Relaxed structures: In0.375Ga0.625Sb/AlAs0.125Sb0.875 on In0.125Al0.875Sb(001)

Each layer is strained to the substrate's lattice, and an alloy is one quasirandom cell.

A superlattice of the two layers (Al24As4Ga15In9Sb44), relaxed in r2SCAN:
96
Lattice="8.7823 0 0 0 8.7823 0 0 0 36.9554" pbc="T T T"
Ga 4.36 4.326 0.639
Ga 4.386 0.057 0.693
Ga 0.031 4.42 0.715
In 8.779 8.759 0.84
Sb 2.216 4.445 2.225
Sb 6.566 4.451 2.167
Sb 2.333 8.712 2.359
Sb 6.441 8.715 2.354
Ga 6.519 6.526 3.847
In 2.241 2.23 3.93
In 6.54 2.249 3.905
Ga 2.261 6.536 3.866
Sb 8.777 6.572 5.306
Sb 8.775 2.19 5.545
Sb 4.394 6.475 5.479
Sb 4.398 2.304 5.675
Ga 4.392 4.441 7.187
In 8.781 4.448 7.152
In 4.394 8.733 7.173
In 8.779 8.709 7.151
Sb 2.288 4.415 8.783
Sb 6.493 4.415 8.783
Sb 2.192 8.768 8.895
Sb 6.59 8.769 8.895
Ga 2.228 2.239 10.347
Ga 6.554 2.237 10.342
Ga 2.23 6.552 10.349
Ga 6.553 6.555 10.343
Sb 8.778 2.318 11.821
Sb 8.778 6.483 11.777
Sb 4.396 2.206 11.937
Sb 4.397 6.579 11.892
Ga 8.768 4.433 13.429
Ga 4.393 8.749 13.425
In 0 8.765 13.376
Ga 4.407 4.426 13.452
Sb 2.189 4.485 14.929
Sb 6.595 4.479 14.993
Sb 2.272 8.694 14.994
Sb 6.512 8.693 15.002
In 2.212 2.218 16.557
In 6.573 2.182 16.615
Ga 2.199 6.571 16.569
Ga 6.585 6.6 16.618
Sb 4.366 6.593 18.127
Sb 0.027 6.609 18.151
Sb 0.029 2.169 18.279
Sb 4.365 2.185 18.307
Al 0.01 4.404 19.697
Al 4.383 4.433 19.694
Al 4.278 8.739 19.756
Al 0.121 8.766 19.791
Sb 2.209 4.398 21.223
Sb 6.575 4.39 21.209
As 2.221 8.78 21.216
Sb 6.57 8.773 21.185
Al 2.205 6.695 22.622
Al 2.296 2.095 22.664
Al 6.475 2.179 22.735
Al 6.584 6.592 22.7
Sb 0.01 2.175 24.126
As 4.371 2.173 24.135
Sb 0.022 6.604 24.168
Sb 4.375 6.599 24.177
Al 4.39 0.11 25.591
Al 4.376 4.273 25.571
Al 8.781 0.013 25.679
Al 0.014 4.375 25.653
Sb 2.214 0.018 27.154
Sb 6.567 0.02 27.157
Sb 2.215 4.369 27.155
Sb 6.568 4.37 27.159
Al 2.194 2.192 28.689
Al 6.59 2.177 28.714
Al 2.21 6.588 28.666
Al 6.573 6.604 28.69
Sb 0.018 2.176 30.227
Sb 4.375 2.167 30.213
Sb 0.018 6.606 30.233
Sb 4.375 6.616 30.222
Al 0.007 4.37 31.736
Al 4.384 4.385 31.676
Al 0.112 0.024 31.816
Al 4.288 0.009 31.796
As 2.217 0.036 33.236
Sb 6.576 0.032 33.234
Sb 2.23 4.366 33.227
Sb 6.552 4.352 33.219
Al 2.215 6.694 34.584
Al 2.31 2.104 34.725
Al 6.572 6.58 34.674
Al 6.456 2.193 34.817
Sb 0.026 6.543 36.099
Sb 0.015 2.246 36.162
As 4.361 2.165 36.218
Sb 4.368 6.61 36.155
